Relaxed structures from a DFT study of an O vacancy in amorphous In-Ga-Zn oxide (In:Ga:Zn = 2:1:2)

They can include metastable forms and reference structures, such as a clean host or a free molecule. Learned potentials proposed many of the starting structures, and made any amorphous part.

A periodic cell (Ga14In28O90Zn28), relaxed in r2SCAN:
160
Lattice="12.7584 0 0 0 12.7584 0 0 0 12.7584" pbc="T T T"
O 3.752 1.783 0.096
O 3.143 8.378 0.113
Zn 11.208 2.909 0.212
Zn 4.539 6.913 0.243
Zn 4.402 10.14 0.159
In 0.549 5.654 0.308
O 9.12 0.478 0.433
In 8.342 5.402 0.474
Ga 0.649 11.839 0.55
In 5.793 2.625 0.569
Zn 10.239 10.534 0.594
O 10.848 8.567 0.722
O 9.539 3.769 1.027
O 6.117 11.056 1.097
In 7.335 9.214 1.171
O 11.702 11.719 1.317
Zn 12.647 8.942 1.431
O 1.645 2.808 1.478
O 8.204 7.186 1.524
O 0.924 7.212 1.684
O 1.888 12.626 1.682
O 6.969 1.657 2.023
O 11.359 1.933 1.963
O 4.135 6.481 1.992
In 9.011 1.846 2.084
O 4.555 3.377 2.073
O 12.332 4.815 2.062
O 3.678 10.15 2.078
In 2.764 8.146 2.248
In 3.226 1.668 2.292
O 9.055 9.979 2.271
Ga 11.358 0.199 2.606
Zn 0.158 3.031 2.626
In 9.884 8.034 2.643
Zn 10.444 4.427 2.652
O 1.034 9.945 2.728
Ga 2.329 11.235 2.751
Ga 4.772 5.016 2.871
O 6.286 8.791 3.11
In 5.388 10.846 3.094
O 6.61 5.205 3.157
Zn 12.518 6.55 3.233
O 4.405 0.122 3.261
Zn 7.13 7.019 3.275
O 11.751 8.477 3.396
O 9.707 0.269 3.487
Zn 8.71 11.303 3.54
O 10.501 6.071 3.575
Zn 6.158 1.044 3.653
O 9.282 3.21 3.809
O 12.529 12.431 3.948
O 6.948 11.96 4.023
O 3.056 8.053 4.289
In 12.296 10.274 4.282
O 3.098 2.073 4.414
Zn 7.515 4.027 4.42
O 8.629 7.703 4.404
O 3.941 5.016 4.519
O 12.485 2.652 4.561
O 2.452 11.498 4.552
O 0.668 6.189 4.91
O 6.311 2.494 5.013
Zn 2.668 6.339 5.047
O 10.274 10.682 4.997
Ga 3.245 0.334 5.071
O 4.903 10.186 5.112
Ga 0.15 0.935 5.228
Zn 6.073 8.589 5.172
Ga 9.741 6.324 5.276
Zn 0.317 4.359 5.466
In 2.891 9.688 5.498
In 10.363 2.87 5.58
In 4.342 3.321 5.604
Zn 9.803 12.462 5.608
Zn 9.283 9.123 5.682
O 8.302 5.263 5.756
O 0.699 9.493 5.873
O 11.212 4.696 6.141
Zn 12.719 7.568 6.126
O 7.462 9.675 6.078
In 6.325 11.489 6.052
O 1.644 0.639 6.198
O 10.695 7.682 6.175
O 4.675 0.128 6.25
O 11.31 0.834 6.295
O 8.084 12.745 6.464
Zn 7.303 1.914 6.607
O 1.85 3.85 6.565
O 2.385 6.743 6.968
O 5.674 7.603 7.024
O 8.984 2.685 7.072
O 5.678 4.322 7.102
In 7.094 5.902 7.342
Zn 1.816 2.08 7.49
O 3.833 2.406 7.625
O 3.029 9.682 7.616
Ga 1.97 5.158 7.84
O 8.478 7.497 7.888
Ga 4.692 0.76 7.985
Zn 11.368 4.756 8.038
In 0.875 9.851 7.966
Ga 11.737 0.422 8.12
O 12.61 8.032 8.138
In 7.058 9.105 8.121
In 3.767 7.657 8.206
Zn 10.6 7.881 8.172
O 5.981 11.088 8.198
O 6.455 1.202 8.341
O 8.759 10.379 8.51
O 12.398 11.493 8.504
In 8.011 12.305 8.532
O 0.27 1.657 8.555
Ga 4.729 3.782 8.574
O 0.476 4.985 8.888
O 3.504 5.111 8.907
O 10.104 0.546 8.989
Zn 9.388 2.48 8.951
O 10.503 6.097 9.123
O 3.55 0.04 9.203
In 4.049 10.751 9.349
O 7.441 5.577 9.431
O 10.931 3.47 9.457
O 4.909 8.83 9.545
Zn 0.335 6.809 9.593
Ga 8.788 6.885 9.772
O 2.338 7.323 9.9
O 1.614 10.112 9.929
O 10.193 8.4 10.131
O 5.405 3.332 10.175
In 7.176 2.139 10.263
In 0.018 2.773 10.317
O 7.522 8.352 10.257
In 9.054 10.085 10.529
In 12.735 11.238 10.604
O 8.111 12.264 10.624
Zn 10.703 4.946 10.741
Zn 3.131 5.732 10.729
Zn 6.291 4.96 10.811
O 1.995 2.429 10.929
Ga 5.861 8.06 10.914
In 9.985 0.396 11.231
O 5.006 6.408 11.186
In 3.065 0.465 11.271
O 10.798 11.188 11.316
O 4.003 11.288 11.425
O 0.059 7.174 11.536
In 1.701 8.655 11.462
O 11.536 1.63 11.597
O 9.423 6.158 11.602
O 1.064 12.629 11.691
Zn 10.889 7.701 11.784
O 6.308 1.203 11.908
O 12.175 4.288 11.898
O 2.441 4.967 12.345
O 8.421 10.328 12.486
Ga 2.422 3.127 12.578
O 6.691 4.39 12.612
O 0.565 10.079 12.596
O 5.775 8.563 12.669
In 7.304 12.292 12.672

A periodic cell (Ga14In28O90Zn28), relaxed in HSE06:
160
Lattice="12.7584 0 0 0 12.7584 0 0 0 12.7584" pbc="T T T"
O 3.758 1.774 0.084
O 3.132 8.392 0.122
Zn 11.197 2.91 0.215
Zn 4.397 10.152 0.161
In 0.548 5.648 0.308
Zn 4.544 6.95 0.255
O 9.101 0.484 0.433
In 8.355 5.398 0.455
Ga 0.643 11.823 0.548
In 5.81 2.63 0.574
Zn 10.237 10.521 0.59
O 10.846 8.561 0.723
O 9.536 3.778 1.04
O 6.127 11.063 1.098
In 7.33 9.219 1.166
O 11.695 11.723 1.309
Zn 12.65 8.931 1.434
O 1.661 2.779 1.492
O 8.207 7.178 1.502
O 0.93 7.205 1.686
O 1.89 12.607 1.668
O 11.353 1.931 1.965
O 4.544 3.39 2.038
O 4.13 6.489 1.996
O 6.981 1.719 2.056
In 9.015 1.853 2.084
O 12.342 4.812 2.064
O 3.68 10.148 2.087
In 3.248 1.664 2.288
In 2.761 8.145 2.253
O 9.041 9.968 2.261
Ga 11.352 0.198 2.599
Zn 0.164 3.024 2.622
In 9.881 8.036 2.63
Zn 10.453 4.426 2.661
O 1.027 9.954 2.735
Ga 2.329 11.232 2.751
Ga 4.756 5.014 2.868
O 6.285 8.795 3.101
In 5.386 10.847 3.091
O 4.414 0.122 3.241
O 6.584 5.208 3.181
Zn 12.521 6.55 3.239
Zn 7.129 7.017 3.238
O 11.739 8.485 3.392
O 9.702 0.269 3.472
Zn 8.706 11.307 3.521
O 10.492 6.08 3.569
Zn 6.163 1.044 3.657
O 9.294 3.21 3.819
O 12.514 12.428 3.946
O 6.939 11.951 4.026
O 3.029 8.075 4.292
In 12.295 10.273 4.275
O 3.153 2.071 4.411
Zn 7.518 4.031 4.425
O 8.621 7.711 4.379
O 3.918 5.002 4.509
O 2.471 11.506 4.546
O 12.488 2.648 4.56
O 0.668 6.2 4.923
O 6.319 2.493 5.034
O 10.277 10.686 4.977
Ga 3.257 0.34 5.073
Zn 2.674 6.353 5.057
O 4.903 10.189 5.109
Ga 0.142 0.933 5.219
Zn 6.085 8.61 5.171
Ga 9.715 6.345 5.258
Zn 0.321 4.364 5.478
In 2.89 9.706 5.499
In 10.374 2.88 5.578
In 4.365 3.332 5.6
Zn 9.813 12.46 5.607
Zn 9.287 9.131 5.657
O 8.292 5.284 5.765
O 0.695 9.518 5.872
Zn 12.695 7.59 6.111
O 7.471 9.681 6.078
In 6.327 11.481 6.053
O 1.646 0.657 6.171
O 11.225 4.675 6.153
O 10.675 7.683 6.167
O 4.676 0.105 6.257
O 11.316 0.83 6.297
O 8.088 12.718 6.471
Zn 7.323 1.888 6.611
O 1.844 3.857 6.58
O 2.443 6.731 6.986
O 9.002 2.665 7.056
O 5.653 4.361 7.103
O 5.683 7.624 7.056
In 7.087 5.914 7.353
Zn 1.811 2.085 7.476
O 3.85 2.405 7.605
O 3.016 9.707 7.618
Ga 1.986 5.16 7.853
O 8.478 7.496 7.891
Ga 4.698 0.768 7.977
Zn 11.388 4.762 8.048
In 0.864 9.862 7.961
Ga 11.741 0.422 8.123
O 12.604 8.048 8.122
In 7.084 9.103 8.111
In 3.76 7.704 8.214
Zn 10.597 7.867 8.173
O 5.993 11.061 8.195
O 6.462 1.178 8.341
O 8.761 10.382 8.524
O 12.404 11.499 8.507
In 8.025 12.3 8.535
O 0.275 1.65 8.565
Ga 4.728 3.777 8.569
Zn 9.404 2.478 8.943
O 0.477 5.028 8.87
O 10.11 0.536 8.993
O 3.477 5.05 8.95
O 10.489 6.093 9.122
O 3.58 0.045 9.213
In 4.096 10.775 9.348
O 7.434 5.588 9.429
O 10.95 3.464 9.458
Zn 0.358 6.837 9.582
O 4.867 8.843 9.579
Ga 8.785 6.882 9.771
O 2.35 7.323 9.91
O 1.548 10.07 9.933
O 10.173 8.393 10.14
O 5.436 3.323 10.151
O 7.503 8.355 10.239
In 7.182 2.122 10.268
In -0.001 2.733 10.338
In 9.046 10.075 10.532
In 12.715 11.22 10.603
O 8.107 12.256 10.623
Zn 10.721 4.946 10.732
Zn 3.135 5.731 10.744
Zn 6.284 4.957 10.809
Ga 5.853 8.063 10.91
O 1.962 2.402 10.961
In 9.971 0.382 11.234
O 5.012 6.412 11.203
In 3.039 0.456 11.275
O 10.787 11.184 11.306
O 3.982 11.293 11.417
O 0.064 7.168 11.54
In 1.698 8.65 11.47
O 11.501 1.625 11.599
O 9.428 6.148 11.598
O 1.049 12.599 11.682
Zn 10.891 7.694 11.783
O 6.335 1.21 11.931
O 12.176 4.28 11.906
O 2.421 4.949 12.351
O 8.414 10.322 12.479
Ga 2.423 3.113 12.592
O 6.717 4.379 12.604
O 0.56 10.067 12.603
O 5.778 8.58 12.661
In 7.308 12.283 12.662

A periodic cell (Ga14In28O90Zn28), relaxed in r2SCAN:
160
Lattice="12.7584 0 0 0 12.7584 0 0 0 12.7584" pbc="T T T"
O 3.728 1.758 0.044
O 3.16 8.37 0.116
Zn 4.418 10.083 0.149
Zn 4.542 6.896 0.203
Zn 11.254 2.996 0.269
In 0.597 5.642 0.312
In 8.433 5.381 0.419
O 9.007 0.481 0.494
Ga 0.563 11.846 0.46
Zn 10.198 10.576 0.594
In 5.812 2.686 0.707
O 10.813 8.561 0.689
O 9.596 3.81 1.12
O 6.112 10.944 1.09
In 7.333 9.128 1.176
O 11.679 11.7 1.343
O 1.63 2.785 1.393
O 8.217 7.121 1.549
Zn 12.608 8.942 1.451
O 1.853 12.591 1.575
O 0.906 7.213 1.699
O 11.361 1.938 1.984
O 4.074 6.493 1.952
In 9.095 1.852 2.111
O 4.454 3.407 2.067
O 12.333 4.814 2.055
O 3.663 10.136 2.06
In 3.191 1.611 2.219
O 9.032 9.952 2.237
In 2.736 8.158 2.25
O 7.057 2.17 2.369
Ga 11.401 0.209 2.621
Zn 0.226 3.042 2.619
In 9.892 8.014 2.637
O 1.039 9.928 2.742
Ga 2.306 11.239 2.689
Zn 10.487 4.39 2.818
Ga 4.651 5.047 2.874
O 4.505 0.117 2.992
O 6.291 8.745 3.111
In 5.369 10.833 3.069
O 6.475 5.221 3.224
Zn 12.528 6.541 3.242
Zn 7.162 6.967 3.311
O 11.737 8.506 3.413
O 9.719 0.244 3.458
Zn 8.742 11.27 3.538
Zn 6.114 0.992 3.649
O 10.534 6.105 3.631
O 9.269 3.239 3.923
Zn 7.325 3.652 3.863
O 12.574 12.449 3.95
O 6.962 11.946 3.988
O 3.045 8.053 4.292
In 12.298 10.311 4.286
O 3.163 1.988 4.371
O 8.635 7.696 4.443
O 12.733 2.671 4.477
O 3.819 4.976 4.51
O 2.534 11.513 4.484
O 0.615 6.179 4.962
Zn 2.611 6.349 5.047
O 10.256 10.726 4.964
O 6.263 2.401 5.074
Zn 6.101 8.592 5.133
O 4.927 10.186 5.097
Ga 3.132 0.341 5.17
Ga 0.095 1.008 5.235
Ga 9.796 6.395 5.345
Zn 0.198 4.312 5.466
In 2.916 9.703 5.488
Zn 9.852 12.598 5.512
In 4.311 3.297 5.581
Zn 9.311 9.172 5.683
O 8.408 5.238 5.859
O 0.744 9.546 5.867
In 6.344 11.505 6.014
In 9.518 3.386 6.057
Zn 12.72 7.607 6.123
O 7.485 9.699 6.081
O 4.642 0.081 6.238
O 1.594 0.625 6.238
O 11.112 4.771 6.179
O 11.355 0.748 6.321
O 10.678 7.789 6.292
O 8.113 0.03 6.452
Zn 7.345 1.908 6.633
O 1.776 3.841 6.594
O 5.649 7.597 6.915
O 2.47 6.752 6.965
O 5.627 4.289 7.082
In 6.986 5.893 7.251
Zn 1.742 2.095 7.518
O 3.796 2.385 7.603
O 3.103 9.719 7.651
Ga 2.009 5.176 7.811
Ga 4.682 0.763 7.94
O 8.354 7.439 7.907
Zn 11.514 4.953 8.044
In 0.91 9.895 7.962
Ga 11.733 0.341 8.093
O 12.747 8.014 8.085
In 7.051 9.09 8.088
In 3.83 7.689 8.194
O 6.049 11.125 8.16
O 6.46 1.232 8.308
Zn 10.748 8.045 8.318
O 12.264 11.384 8.488
In 8.111 12.243 8.493
O 0.268 1.544 8.615
Ga 4.707 3.739 8.572
O 8.76 10.29 8.596
Zn 9.528 2.533 8.756
O 10.046 0.572 8.89
O 0.532 5.126 8.88
O 3.515 5.081 8.918
O 10.484 6.241 9.154
O 3.674 0.029 9.251
O 11.045 3.553 9.329
O 7.375 5.383 9.335
In 4.196 10.744 9.339
O 5.208 8.803 9.467
Zn 0.52 6.92 9.604
Ga 8.698 6.642 9.661
O 2.512 7.409 9.92
O 1.486 10.098 9.946
O 5.345 3.23 10.184
O 10.89 8.877 10.162
In 6.784 1.717 10.38
In 12.743 2.671 10.351
O 7.796 8.159 10.421
O 8.67 2.471 10.48
In 9.178 9.979 10.572
In 12.452 11.013 10.595
O 7.847 12.47 10.562
Zn 10.753 4.913 10.713
Zn 3.19 5.752 10.722
Zn 6.327 4.807 10.822
O 1.977 2.384 10.891
Ga 6.041 7.958 10.905
In 9.781 0.694 11.218
O 5.104 6.353 11.161
In 2.93 0.387 11.266
O 3.947 11.194 11.398
O 10.588 11.436 11.378
O 9.496 6.158 11.546
O 0.176 7.159 11.54
In 1.735 8.722 11.484
O 0.924 12.528 11.557
O 11.5 1.669 11.677
Zn 11.002 7.709 11.727
O 12.22 4.301 11.875
O 6.219 1.104 12.249
O 2.486 4.958 12.313
O 8.366 10.279 12.435
Ga 2.448 3.114 12.517
O 5.807 8.508 12.627
O 0.47 10.047 12.601
O 6.716 4.397 12.654
In 7.308 12.155 12.68

A periodic cell (Ga14In28O90Zn28), relaxed in HSE06:
160
Lattice="12.7584 0 0 0 12.7584 0 0 0 12.7584" pbc="T T T"
O 3.731 1.751 0.031
O 3.146 8.387 0.125
Zn 4.412 10.096 0.148
Zn 4.54 6.932 0.218
Zn 11.247 2.986 0.266
In 0.596 5.638 0.311
In 8.443 5.378 0.405
O 8.996 0.489 0.492
Ga 0.575 11.837 0.477
Zn 10.205 10.569 0.586
In 5.833 2.691 0.705
O 10.817 8.562 0.694
O 9.59 3.813 1.121
O 6.121 10.951 1.085
In 7.333 9.139 1.164
O 11.678 11.714 1.333
O 1.655 2.759 1.408
O 8.226 7.122 1.523
Zn 12.615 8.939 1.458
O 1.859 12.579 1.587
O 0.913 7.21 1.699
O 11.355 1.938 1.988
O 4.465 3.406 2.044
O 4.062 6.494 1.958
In 9.099 1.857 2.108
O 12.346 4.812 2.053
O 3.665 10.13 2.071
In 3.218 1.602 2.211
O 9.022 9.946 2.226
In 2.734 8.158 2.259
O 7.067 2.166 2.361
Ga 11.395 0.209 2.616
Zn 0.238 3.039 2.613
In 9.891 8.023 2.626
Ga 2.315 11.236 2.701
Zn 10.49 4.395 2.811
O 1.037 9.94 2.755
O 4.527 0.112 2.945
Ga 4.638 5.041 2.868
O 6.294 8.748 3.1
In 5.373 10.833 3.062
O 6.454 5.224 3.234
Zn 12.532 6.542 3.246
Zn 7.164 6.966 3.269
O 9.713 0.249 3.447
O 11.728 8.517 3.411
Zn 8.741 11.274 3.522
Zn 6.117 0.988 3.643
O 10.53 6.115 3.617
Zn 7.316 3.647 3.843
O 9.261 3.253 3.918
O 6.955 11.935 3.993
O 12.556 12.445 3.951
O 3.019 8.07 4.3
In 12.297 10.311 4.285
O 3.221 1.974 4.368
O 8.632 7.7 4.417
O 12.755 2.666 4.472
O 3.802 4.956 4.5
O 2.557 11.524 4.489
O 10.255 10.727 4.949
O 0.618 6.187 4.969
O 6.271 2.4 5.074
Zn 2.621 6.355 5.061
Zn 6.106 8.608 5.129
O 4.924 10.189 5.09
Ga 3.134 0.349 5.191
Ga 0.089 1.007 5.227
Ga 9.784 6.409 5.323
Zn 0.201 4.31 5.471
In 2.914 9.717 5.491
Zn 9.856 12.594 5.511
In 4.34 3.301 5.573
Zn 9.307 9.175 5.663
O 8.411 5.265 5.88
O 0.743 9.572 5.872
In 9.506 3.417 6.043
In 6.342 11.498 6.012
Zn 12.704 7.622 6.113
O 7.482 9.701 6.086
O 4.646 0.069 6.248
O 1.59 0.64 6.226
O 11.112 4.757 6.174
O 11.363 0.735 6.321
O 10.662 7.786 6.28
O 8.111 0.009 6.46
Zn 7.361 1.888 6.626
O 1.755 3.845 6.62
O 5.652 7.606 6.934
O 2.515 6.739 6.984
O 5.611 4.322 7.08
In 6.985 5.906 7.27
Zn 1.738 2.097 7.517
O 3.816 2.383 7.58
O 3.09 9.739 7.66
Ga 2.012 5.178 7.826
Ga 4.698 0.77 7.938
O 8.341 7.452 7.933
Zn 11.516 4.939 8.04
In 0.893 9.9 7.965
Ga 11.734 0.341 8.091
O 12.73 8.031 8.071
In 7.046 9.093 8.082
O 6.044 11.121 8.149
In 3.825 7.729 8.199
O 6.473 1.226 8.312
Zn 10.728 8.008 8.313
O 12.279 11.397 8.501
In 8.111 12.244 8.5
O 0.272 1.53 8.627
Ga 4.705 3.737 8.562
O 8.721 10.297 8.625
Zn 9.55 2.519 8.775
O 10.046 0.559 8.885
O 0.522 5.171 8.865
O 3.483 5.025 8.953
O 10.454 6.206 9.141
O 3.702 0.04 9.259
O 11.074 3.533 9.329
O 7.361 5.398 9.341
In 4.233 10.764 9.336
O 5.213 8.815 9.47
Zn 0.528 6.95 9.593
Ga 8.691 6.641 9.679
O 2.523 7.417 9.924
O 1.421 10.053 9.956
O 5.371 3.224 10.158
O 10.825 8.82 10.157
In 6.796 1.72 10.38
In 12.735 2.635 10.367
O 8.677 2.45 10.486
O 7.791 8.14 10.457
In 9.17 9.961 10.577
In 12.469 11.055 10.604
O 7.839 12.479 10.561
Zn 10.779 4.91 10.7
Zn 3.185 5.752 10.729
Zn 6.306 4.811 10.824
O 1.956 2.366 10.913
Ga 6.034 7.959 10.908
In 9.772 0.676 11.221
O 5.096 6.361 11.178
In 2.937 0.389 11.265
O 3.936 11.194 11.38
O 10.593 11.421 11.354
O 9.507 6.135 11.548
O 0.18 7.155 11.545
In 1.722 8.717 11.498
O 0.944 12.519 11.575
O 11.481 1.653 11.675
Zn 10.999 7.7 11.735
O 12.223 4.288 11.885
O 6.234 1.12 12.247
O 2.465 4.944 12.317
O 8.365 10.296 12.43
Ga 2.445 3.103 12.526
O 6.737 4.391 12.649
O 5.804 8.525 12.625
O 0.476 10.05 12.614
In 7.306 12.166 12.678
